Relaxed structures from a DFT study of the etch step *Sr + *OH + HBr(g) → *Sr-Br + H2O(g) (HBr turning OH into H2O, with its Br going to Sr) on hydroxylated tetragonal SrTiO3(001), SrO-ended, with 3.3 OH that bridge two Sr and 3.3 lattice OH per nm²

They can include metastable forms and reference structures, such as a clean host or a free molecule. Learned potentials proposed many of the starting structures, and made any amorphous part.

A slab (H16O64Sr24Ti16), relaxed in r2SCAN+rVV10 with the first 52 atoms held:
120
Lattice="11.0046 0 0 0 11.0046 0 0 0 27.5" pbc="T T F"
H 7.202 3.811 6.001
H 1.052 4.454 6.001
H 1.699 9.312 6
H 6.559 9.95 6.001
O 7.132 3.881 6.954
O 1.125 4.382 6.954
O 1.627 9.383 6.953
O 6.628 9.88 6.954
H 2.567 8.441 7.75
H 5.689 10.823 7.749
H 8.071 2.937 7.75
H 0.185 5.322 7.752
O 5.189 0.32 8.47
O 8.568 2.433 8.471
O 10.689 5.822 8.472
O 3.065 7.939 8.47
Sr 2.659 0.046 8.571
O 10.838 0.168 8.592
O 2.918 2.586 8.591
Sr 0.096 2.71 8.569
Sr 5.461 2.849 8.569
Sr 2.797 5.41 8.571
Sr 8.16 5.549 8.572
O 5.336 5.67 8.591
O 8.421 8.091 8.593
Sr 5.598 8.211 8.57
Sr 10.963 8.352 8.569
Sr 8.299 10.91 8.571
O 6.912 4.096 10.231
O 1.341 4.164 10.23
O 1.41 9.598 10.231
O 6.843 9.667 10.232
Ti 10.989 0.018 10.427
O 6.875 1.38 10.446
Ti 2.769 2.735 10.428
O 9.629 4.127 10.438
Ti 5.487 5.519 10.428
O 1.373 6.882 10.445
Ti 8.273 8.237 10.431
O 4.128 9.629 10.438
Ti 5.491 0.014 10.511
O 1.373 1.379 10.488
Ti 8.268 2.739 10.513
O 4.128 4.127 10.488
Ti 10.993 5.516 10.512
O 6.875 6.882 10.488
Ti 2.765 8.243 10.513
O 9.63 9.63 10.49
O 4.135 1.363 10.721
O 9.615 1.387 10.721
O 4.112 6.889 10.72
O 9.636 6.866 10.723
Sr 2.699 0.038 12.432
Sr 0.051 2.714 12.431
Sr 5.466 2.803 12.431
O 2.594 2.91 12.431
O 8.103 2.907 12.432
O 0.15 5.35 12.431
O 5.658 5.348 12.431
Sr 2.788 5.451 12.432
Sr 8.201 5.539 12.433
Sr 5.554 8.217 12.431
Sr 10.969 8.306 12.431
O 2.602 8.41 12.432
O 8.095 8.413 12.432
O 0.157 10.851 12.432
O 5.652 10.853 12.432
Sr 8.29 10.953 12.432
O 4.139 1.367 14.142
O 9.618 1.391 14.143
O 4.116 6.893 14.143
O 9.641 6.87 14.142
Ti 5.486 0.01 14.35
Ti 8.264 2.735 14.35
Ti 10.989 5.513 14.349
Ti 2.762 8.238 14.349
Ti 10.99 0.016 14.435
O 1.376 1.378 14.373
O 6.879 1.379 14.422
Ti 2.768 2.735 14.434
O 4.126 4.13 14.372
O 9.628 4.132 14.427
Ti 5.487 5.518 14.435
O 1.377 6.881 14.42
O 6.878 6.88 14.373
Ti 8.271 8.238 14.435
O 4.127 9.633 14.427
O 9.628 9.632 14.372
O 6.911 4.096 14.631
O 1.341 4.164 14.631
O 1.409 9.599 14.631
O 6.844 9.666 14.632
Sr 2.658 0.045 16.294
O 10.838 0.168 16.272
O 2.918 2.587 16.272
Sr 0.095 2.707 16.293
Sr 5.46 2.848 16.293
Sr 2.793 5.408 16.294
Sr 8.161 5.547 16.294
O 5.334 5.67 16.272
O 8.421 8.09 16.272
Sr 5.595 8.21 16.292
Sr 10.962 8.35 16.294
Sr 8.296 10.91 16.294
O 5.188 0.32 16.393
O 8.568 2.437 16.393
O 10.692 5.823 16.392
O 3.065 7.939 16.393
H 8.069 2.937 17.115
H 0.185 5.319 17.113
H 2.567 8.439 17.115
H 5.687 10.822 17.113
O 7.128 3.879 17.912
O 1.122 4.376 17.911
O 1.626 9.381 17.912
O 6.625 9.879 17.911
H 7.196 3.812 18.865
H 1.05 4.45 18.864
H 1.693 9.315 18.865
H 6.553 9.949 18.864

A slab (BrH15O63Sr24Ti16), relaxed in r2SCAN+rVV10 with the first 52 atoms held:
119
Lattice="11.0046 0 0 0 11.0046 0 0 0 27.5" pbc="T T F"
H 7.202 3.811 6.001
H 1.052 4.454 6.001
H 1.699 9.312 6
H 6.559 9.95 6.001
O 7.132 3.881 6.954
O 1.125 4.382 6.954
O 1.627 9.383 6.953
O 6.628 9.88 6.954
H 2.567 8.441 7.75
H 5.689 10.823 7.749
H 8.071 2.937 7.75
H 0.185 5.322 7.752
O 5.189 0.32 8.47
O 8.568 2.433 8.471
O 10.689 5.822 8.472
O 3.065 7.939 8.47
Sr 2.659 0.046 8.571
O 10.838 0.168 8.592
O 2.918 2.586 8.591
Sr 0.096 2.71 8.569
Sr 5.461 2.849 8.569
Sr 2.797 5.41 8.571
Sr 8.16 5.549 8.572
O 5.336 5.67 8.591
O 8.421 8.091 8.593
Sr 5.598 8.211 8.57
Sr 10.963 8.352 8.569
Sr 8.299 10.91 8.571
O 6.912 4.096 10.231
O 1.341 4.164 10.23
O 1.41 9.598 10.231
O 6.843 9.667 10.232
Ti 10.989 0.018 10.427
O 6.875 1.38 10.446
Ti 2.769 2.735 10.428
O 9.629 4.127 10.438
Ti 5.487 5.519 10.428
O 1.373 6.882 10.445
Ti 8.273 8.237 10.431
O 4.128 9.629 10.438
Ti 5.491 0.014 10.511
O 1.373 1.379 10.488
Ti 8.268 2.739 10.513
O 4.128 4.127 10.488
Ti 10.993 5.516 10.512
O 6.875 6.882 10.488
Ti 2.765 8.243 10.513
O 9.63 9.63 10.49
O 4.135 1.363 10.721
O 9.615 1.387 10.721
O 4.112 6.889 10.72
O 9.636 6.866 10.723
Sr 2.692 0.035 12.443
Sr 0.053 2.715 12.432
Sr 5.459 2.805 12.415
O 2.592 2.905 12.431
O 8.081 2.861 12.431
O 0.174 5.366 12.419
O 5.641 5.36 12.43
Sr 2.795 5.459 12.437
Sr 8.199 5.542 12.427
Sr 5.55 8.214 12.44
Sr 10.967 8.312 12.432
O 2.598 8.389 12.434
O 8.094 8.415 12.435
O 0.144 10.855 12.439
O 5.687 10.886 12.439
Sr 8.298 10.959 12.441
O 4.196 1.417 14.146
O 9.65 1.438 14.169
O 4.154 6.907 14.201
O 9.663 6.896 14.151
Ti 8.243 2.732 14.335
O 9.603 4.183 14.329
Ti 10.988 5.497 14.332
O 1.405 1.341 14.373
Ti 2.756 2.72 14.426
O 4.087 4.16 14.376
Ti 5.49 5.491 14.431
O 6.904 6.85 14.372
O 1.411 6.856 14.414
Ti 2.738 8.224 14.36
Ti 8.263 8.248 14.438
O 4.098 9.66 14.352
O 9.6 9.663 14.384
Ti 5.457 10.968 14.368
Ti 10.962 0.027 14.461
O 6.867 4.07 14.538
O 6.952 1.358 14.582
O 1.319 4.138 14.627
O 6.82 9.639 14.645
O 1.387 9.572 14.653
Sr 5.395 2.74 16.244
Sr 8.22 5.517 16.175
Sr 2.617 0.013 16.342
O 10.81 0.193 16.292
O 2.895 2.572 16.267
Sr 0.134 2.729 16.337
Sr 2.819 5.397 16.298
O 5.444 5.553 16.315
Sr 5.602 8.134 16.321
O 8.42 8.088 16.273
Sr 10.936 8.329 16.304
O 5.118 0.222 16.353
O 8.638 2.899 16.4
O 10.702 5.802 16.368
O 3.08 7.951 16.391
Sr 8.225 10.889 16.404
H 0.205 5.325 17.105
H 2.556 8.421 17.12
H 5.627 10.719 17.077
H 8.132 2.645 17.202
O 1.157 4.428 17.903
O 1.582 9.325 17.907
O 6.509 9.753 17.883
Br 6.913 2.036 18.832
H 6.467 10.124 18.767
H 1.098 4.481 18.858
H 1.65 9.278 18.861

A slab (BrH15O63Sr24Ti16), relaxed in r2SCAN+rVV10 with the first 52 atoms held:
119
Lattice="11.0046 0 0 0 11.0046 0 0 0 27.5" pbc="T T F"
H 7.202 3.811 6.001
H 1.052 4.454 6.001
H 1.699 9.312 6
H 6.559 9.95 6.001
O 7.132 3.881 6.954
O 1.125 4.382 6.954
O 1.627 9.383 6.953
O 6.628 9.88 6.954
H 2.567 8.441 7.75
H 5.689 10.823 7.749
H 8.071 2.937 7.75
H 0.185 5.322 7.752
O 5.189 0.32 8.47
O 8.568 2.433 8.471
O 10.689 5.822 8.472
O 3.065 7.939 8.47
Sr 2.659 0.046 8.571
O 10.838 0.168 8.592
O 2.918 2.586 8.591
Sr 0.096 2.71 8.569
Sr 5.461 2.849 8.569
Sr 2.797 5.41 8.571
Sr 8.16 5.549 8.572
O 5.336 5.67 8.591
O 8.421 8.091 8.593
Sr 5.598 8.211 8.57
Sr 10.963 8.352 8.569
Sr 8.299 10.91 8.571
O 6.912 4.096 10.231
O 1.341 4.164 10.23
O 1.41 9.598 10.231
O 6.843 9.667 10.232
Ti 10.989 0.018 10.427
O 6.875 1.38 10.446
Ti 2.769 2.735 10.428
O 9.629 4.127 10.438
Ti 5.487 5.519 10.428
O 1.373 6.882 10.445
Ti 8.273 8.237 10.431
O 4.128 9.629 10.438
Ti 5.491 0.014 10.511
O 1.373 1.379 10.488
Ti 8.268 2.739 10.513
O 4.128 4.127 10.488
Ti 10.993 5.516 10.512
O 6.875 6.882 10.488
Ti 2.765 8.243 10.513
O 9.63 9.63 10.49
O 4.135 1.363 10.721
O 9.615 1.387 10.721
O 4.112 6.889 10.72
O 9.636 6.866 10.723
Sr 2.721 0.031 12.434
Sr 0.054 2.71 12.433
Sr 5.467 2.779 12.41
O 2.581 2.915 12.433
O 8.09 2.874 12.432
O 0.165 5.367 12.428
O 5.642 5.351 12.435
Sr 2.798 5.459 12.433
Sr 8.202 5.55 12.425
Sr 5.553 8.245 12.434
Sr 10.963 8.311 12.433
O 2.59 8.383 12.436
O 8.107 8.401 12.435
O 0.148 10.857 12.445
O 5.668 10.888 12.411
Sr 8.268 10.956 12.436
O 4.18 1.422 14.122
O 9.635 1.427 14.183
O 4.157 6.912 14.204
O 9.657 6.895 14.179
Ti 8.257 2.743 14.324
O 9.6 4.178 14.349
Ti 0.001 5.5 14.34
O 1.4 1.344 14.377
Ti 2.767 2.712 14.42
O 4.085 4.161 14.381
Ti 5.496 5.476 14.422
O 6.904 6.849 14.372
O 1.407 6.853 14.418
Ti 2.747 8.226 14.352
Ti 8.264 8.249 14.432
O 4.082 9.65 14.353
O 9.599 9.66 14.383
Ti 10.985 0.016 14.451
Ti 5.454 10.981 14.451
O 6.946 1.368 14.553
O 1.316 4.139 14.64
O 6.867 4.07 14.55
O 6.829 9.63 14.597
O 1.38 9.571 14.659
Sr 5.405 2.717 16.241
Sr 8.225 5.524 16.166
Sr 2.66 0.003 16.329
O 5.189 0.168 16.3
O 10.795 0.187 16.287
O 2.911 2.556 16.266
Sr 0.14 2.717 16.334
Sr 2.825 5.391 16.301
O 5.447 5.566 16.314
Sr 5.584 8.122 16.252
O 8.376 8.13 16.294
Sr 10.928 8.34 16.311
Sr 8.258 10.938 16.3
O 8.624 2.874 16.428
O 10.701 5.81 16.384
O 3.08 7.945 16.398
H 0.203 5.325 17.113
H 2.559 8.418 17.124
H 8.13 2.63 17.236
H 5.799 10.517 17.382
O 1.164 4.412 17.906
O 1.592 9.341 17.906
O 6.361 9.843 17.984
H 6.441 10.286 18.836
Br 6.87 1.972 18.874
H 1.109 4.46 18.861
H 1.65 9.299 18.861

A slab (BrH15O63Sr24Ti16), relaxed in r2SCAN+rVV10 with the first 52 atoms held:
119
Lattice="11.0046 0 0 0 11.0046 0 0 0 27.5" pbc="T T F"
H 7.202 3.811 6.001
H 1.052 4.454 6.001
H 1.699 9.312 6
H 6.559 9.95 6.001
O 7.132 3.881 6.954
O 1.125 4.382 6.954
O 1.627 9.383 6.953
O 6.628 9.88 6.954
H 2.567 8.441 7.75
H 5.689 10.823 7.749
H 8.071 2.937 7.75
H 0.185 5.322 7.752
O 5.189 0.32 8.47
O 8.568 2.433 8.471
O 10.689 5.822 8.472
O 3.065 7.939 8.47
Sr 2.659 0.046 8.571
O 10.838 0.168 8.592
O 2.918 2.586 8.591
Sr 0.096 2.71 8.569
Sr 5.461 2.849 8.569
Sr 2.797 5.41 8.571
Sr 8.16 5.549 8.572
O 5.336 5.67 8.591
O 8.421 8.091 8.593
Sr 5.598 8.211 8.57
Sr 10.963 8.352 8.569
Sr 8.299 10.91 8.571
O 6.912 4.096 10.231
O 1.341 4.164 10.23
O 1.41 9.598 10.231
O 6.843 9.667 10.232
Ti 10.989 0.018 10.427
O 6.875 1.38 10.446
Ti 2.769 2.735 10.428
O 9.629 4.127 10.438
Ti 5.487 5.519 10.428
O 1.373 6.882 10.445
Ti 8.273 8.237 10.431
O 4.128 9.629 10.438
Ti 5.491 0.014 10.511
O 1.373 1.379 10.488
Ti 8.268 2.739 10.513
O 4.128 4.127 10.488
Ti 10.993 5.516 10.512
O 6.875 6.882 10.488
Ti 2.765 8.243 10.513
O 9.63 9.63 10.49
O 4.135 1.363 10.721
O 9.615 1.387 10.721
O 4.112 6.889 10.72
O 9.636 6.866 10.723
Sr 2.7 0.04 12.435
Sr 0.053 2.718 12.434
Sr 5.465 2.803 12.434
O 2.598 2.905 12.431
O 8.099 2.904 12.431
O 5.659 5.348 12.43
O 0.147 5.351 12.429
Sr 2.784 5.451 12.435
Sr 8.205 5.54 12.435
Sr 5.553 8.21 12.428
Sr 10.969 8.305 12.433
O 2.606 8.415 12.431
O 8.09 8.417 12.431
O 5.652 10.849 12.439
O 0.158 10.851 12.43
Sr 8.297 10.955 12.43
O 9.616 1.388 14.142
O 4.121 6.897 14.144
O 9.637 6.874 14.144
O 4.143 1.363 14.162
Ti 5.499 0.005 14.338
Ti 10.996 0.017 14.431
O 1.378 1.377 14.37
O 6.879 1.373 14.432
Ti 2.769 2.733 14.439
Ti 8.27 2.746 14.353
O 4.124 4.129 14.366
O 9.625 4.133 14.414
Ti 5.486 5.51 14.43
Ti 10.989 5.518 14.353
O 1.374 6.88 14.404
O 6.875 6.879 14.376
Ti 2.756 8.239 14.352
Ti 8.269 8.239 14.439
O 4.127 9.633 14.445
O 9.625 9.638 14.372
O 6.909 4.095 14.632
O 1.338 4.163 14.63
O 1.407 9.597 14.632
O 6.84 9.665 14.642
Sr 2.654 0.046 16.308
O 10.842 0.174 16.267
O 2.914 2.593 16.274
Sr 0.098 2.712 16.306
Sr 5.46 2.858 16.309
Sr 2.787 5.401 16.308
Sr 8.152 5.56 16.316
O 5.327 5.661 16.267
O 8.407 8.108 16.272
Sr 5.55 8.171 16.261
Sr 10.954 8.357 16.315
Sr 8.329 10.947 16.268
O 5.201 0.315 16.423
O 8.576 2.45 16.382
O 10.688 5.826 16.383
O 3.043 7.925 16.383
H 8.07 2.947 17.11
H 0.178 5.325 17.112
H 2.554 8.439 17.11
H 5.607 10.898 17.208
O 7.141 3.875 17.893
O 1.108 4.388 17.902
O 1.632 9.376 17.891
Br 6.688 9.78 18.728
H 7.197 3.786 18.845
H 1.72 9.317 18.844
H 1.048 4.448 18.857
